Relaxed crystal structures

Gd3Cu4Ge4 (Immm), relaxed in r2SCAN:
{"group": "Immm", "cell": {"a": 4.225, "b": 6.638, "c": 13.992}, "sites": [["Gd", "2a", 0, 0, 0], ["Gd", "4j", 0.5, 0, 0.3682], ["Cu", "8l", 0, 0.3129, 0.3326], ["Ge", "4h", 0, 0.189, 0.5], ["Ge", "4i", 0, 0, 0.2166]]}

U3Cu4Ge4 (Immm), relaxed in r2SCAN:
{"group": "Immm", "cell": {"a": 4.365, "b": 6.526, "c": 13.967}, "sites": [["U", "2a", 0, 0, 0], ["U", "4j", 0.5, 0, 0.3708], ["Cu", "8l", 0, 0.3113, 0.3312], ["Ge", "4h", 0, 0.1935, 0.5], ["Ge", "4i", 0, 0, 0.2148]]}

U3Fe4Ge4 (Immm), relaxed in r2SCAN:
{"group": "Immm", "cell": {"a": 4.266, "b": 6.52, "c": 13.974}, "sites": [["U", "2a", 0, 0, 0], ["U", "4j", 0.5, 0, 0.3643], ["Fe", "8l", 0, 0.3129, 0.3294], ["Ge", "4h", 0, 0.192, 0.5], ["Ge", "4i", 0, 0, 0.2146]]}

U3Pt4Ge4 (Immm), relaxed in r2SCAN:
{"group": "Immm", "cell": {"a": 4.309, "b": 6.904, "c": 14.132}, "sites": [["U", "2a", 0, 0, 0], ["U", "4j", 0.5, 0, 0.3747], ["Pt", "8l", 0, 0.2934, 0.3258], ["Ge", "4h", 0, 0.1913, 0.5], ["Ge", "4i", 0, 0, 0.2126]]}

U3Ni4Ge4 (Immm), relaxed in r2SCAN:
{"group": "Immm", "cell": {"a": 3.938, "b": 4.131, "c": 23.725}, "sites": [["U", "2a", 0, 0, 0], ["U", "4j", 0.5, 0, 0.349], ["Ni", "4j", 0.5, 0, 0.0967], ["Ni", "4i", 0, 0, 0.2511], ["Ge", "4j", 0.5, 0, 0.1963], ["Ge", "4i", 0, 0, 0.4473]]}

U3Ir4Ge4 (Immm), relaxed in r2SCAN:
{"group": "Immm", "cell": {"a": 3.909, "b": 4.327, "c": 24.73}, "sites": [["U", "2a", 0, 0, 0], ["U", "4j", 0.5, 0, 0.3561], ["Ir", "4j", 0.5, 0, 0.0946], ["Ir", "4i", 0, 0, 0.2535], ["Ge", "4j", 0.5, 0, 0.1941], ["Ge", "4i", 0, 0, 0.4507]]}

U3Ir4Ge4 (Immm), relaxed in r2SCAN:
{"group": "Immm", "cell": {"a": 4.15, "b": 6.943, "c": 13.928}, "sites": [["U", "2a", 0, 0, 0], ["U", "4j", 0.5, 0, 0.3706], ["Ir", "8l", 0, 0.2904, 0.3254], ["Ge", "4h", 0, 0.1919, 0.5], ["Ge", "4i", 0, 0, 0.2125]]}

U3Ir4Ge4 (P-4m2), relaxed in r2SCAN:
{"group": "P-4m2", "cell": {"a": 4.058, "c": 12.905}, "sites": [["U", "1a", 0, 0, 0], ["U", "2g", 0, 0.5, 0.7189], ["Ir", "2g", 0, 0.5, 0.2075], ["Ir", "1c", 0.5, 0.5, 0.5], ["Ir", "1d", 0, 0, 0.5], ["Ge", "2f", 0.5, 0.5, 0.0964], ["Ge", "2g", 0, 0.5, 0.3947]]}
